Relaxed point defects in Y2ZrN3 (P-3m1)

Each is one defect in a periodic cell, named by the atoms that it adds and removes. Nearby atoms may have rearranged, and its site needn't be the most stable one. Unless it was free, the lattice is the bulk crystal's, which may come from another functional.

One interstitial He atom (HeN27Y18Zr9), relaxed in r2SCAN with the lattice free:
55
Lattice="-5.0581 -8.7608 0 -5.0581 8.7608 0 0 -5.8405 -8.338" pbc="T T T"
N -5.059 -10.698 -7.096
N -6.747 -7.775 -7.095
N -3.371 -7.775 -7.095
N -8.435 -4.852 -7.096
N -5.059 -4.852 -7.095
N -1.684 -4.852 -7.096
N -6.741 -1.931 -7.092
N -3.378 -1.931 -7.092
N -5.059 0.982 -7.092
Y -5.059 -12.641 -5.659
Y -6.749 -9.722 -5.599
Y -3.369 -9.722 -5.599
Y -8.434 -6.803 -5.599
Y -5.059 -6.8 -5.601
Y -1.684 -6.803 -5.599
Y -6.744 -3.876 -5.599
Y -3.374 -3.876 -5.599
Y -5.059 -0.96 -5.594
N -5.059 -8.747 -4.177
N -6.745 -5.827 -4.177
N -3.373 -5.827 -4.177
N -8.379 -2.876 -4.217
N -5.059 -2.905 -4.188
N -1.74 -2.876 -4.217
N -6.744 0.013 -4.188
N -3.375 0.013 -4.188
N -5.059 2.873 -4.217
He -5.059 4.881 -3.388
Y -5.059 -10.631 -2.759
Y -6.746 -7.774 -2.771
Y -3.373 -7.774 -2.771
Y -8.376 -4.885 -2.759
Y -5.059 -4.853 -2.771
Y -1.742 -4.885 -2.759
Y -6.744 -1.933 -2.782
Y -3.374 -1.933 -2.782
Y -5.059 0.986 -2.782
N -5.059 -6.8 -1.282
N -6.747 -3.885 -1.284
N -3.371 -3.885 -1.284
N -8.436 -0.959 -1.284
N -5.059 -0.96 -1.281
N -1.682 -0.959 -1.284
N -6.748 1.965 -1.284
N -3.37 1.965 -1.284
N -5.059 4.881 -1.193
Zr -5.059 -8.74 -0.018
Zr -6.739 -5.83 -0.018
Zr -3.379 -5.83 -0.018
Zr -8.436 -2.909 -0.014
Zr -5.059 -2.903 -0.018
Zr -1.682 -2.909 -0.014
Zr -6.742 0.012 -0.018
Zr -3.376 0.012 -0.018
Zr -5.059 2.94 -0.014
